Relaxed crystal structures

PbGe2O6 (P-31m), relaxed in r2SCANh:
{"group": "P-31m", "cell": {"a": 4.924, "c": 4.557}, "sites": [["Pb", "1a", 0, 0, 0], ["Ge", "2d", "1/3", "2/3", 0.5], ["O", "6k", 0.3629, 0, 0.2757]]}

Bi2MoO6 (Pca21), relaxed in r2SCANh:
{"group": "Pca2_1", "cell": {"a": 5.516, "b": 16.313, "c": 5.559}, "sites": [["Bi", "4a", 0.5269, 0.4229, 0.9704], ["Bi", "4a", 0.4755, 0.077, 0.9814], ["Mo", "4a", 0.0073, 0.2496, 0.0075], ["O", "4a", 0.0709, 0.1432, 0.1028], ["O", "4a", 0.2692, 1.0009, 0.2757], ["O", "4a", 0.2306, 0.501, 0.2621], ["O", "4a", 0.6993, 0.229, 0.2766], ["O", "4a", 0.2229, 0.2702, 0.351], ["O", "4a", 0.5796, 0.3554, 0.5873]]}

Bi2MgO6 (P-31m), no spin, relaxed in r2SCANh:
{"group": "P-31m", "cell": {"a": 5.414, "c": 4.509}, "sites": [["Mg", "1a", 0, 0, 0], ["Bi", "2d", "1/3", "2/3", 0.5], ["O", "6k", 0.3416, 0, 0.2548]]}

MoSb2O6 (Fmm2), relaxed in r2SCANh:
{"group": "Fmm2", "cell": {"a": 5.551, "b": 15.713, "c": 5.963}, "sites": [["Mo", "4a", 0, 0, 0], ["Sb", "8c", 0, 0.1749, 0.3878], ["O", "8b", 0.25, 0.25, 0.2594], ["O", "8c", 0, 0.1134, 0.0857], ["O", "8d", 0.2435, 0, 0.818]]}

WSb2O6 (P21/c), relaxed in r2SCANh:
{"group": "P2_1/a", "cell": {"a": 5.512, "b": 4.899, "c": 9.354, "beta": 96.52}, "sites": [["W", "2a", 0, 0, 0], ["Sb", "4e", 0.1354, 0.5486, 0.3318], ["O", "4e", 0.2774, 0.2314, 0.056], ["O", "4e", 0.0209, 0.851, 0.1862], ["O", "4e", -0.1395, 0.6845, 0.4343]]}

WSb2O6 (P-1), relaxed in r2SCANh:
{"group": "P-1", "cell": {"a": 7.48, "b": 7.458, "c": 10.23, "alpha": 71.31, "beta": 70.93, "gamma": 83.22}, "sites": [["W", "2i", 0.7737, 0.7687, -0.0001], ["W", "2i", 0.7284, 0.2732, -0.0109], ["Sb", "2i", 0.3728, 0.9248, 0.3315], ["Sb", "2i", 0.8732, 0.4317, 0.3285], ["Sb", "2i", 0.9231, 0.8778, 0.3327], ["Sb", "2i", 0.431, 0.3706, 0.3317], ["O", "2i", 0.7542, 0.9745, 0.0578], ["O", "2i", 0.2567, 0.4758, 0.0569], ["O", "2i", 0.975, 0.2549, 0.0566], ["O", "2i", 0.4744, 0.7504, 0.0598], ["O", "2i", 0.2441, 0.0996, 0.1843], ["O", "2i", 0.7351, 0.5902, 0.1857], ["O", "2i", 0.0899, 0.7442, 0.1842], ["O", "2i", 0.5976, 0.2356, 0.1862], ["O", "2i", 0.1173, 0.8094, 0.4338], ["O", "2i", 0.6225, 0.307, 0.4354], ["O", "2i", 0.8032, 0.6244, 0.4327], ["O", "2i", 0.3109, 0.1166, 0.4363]]}
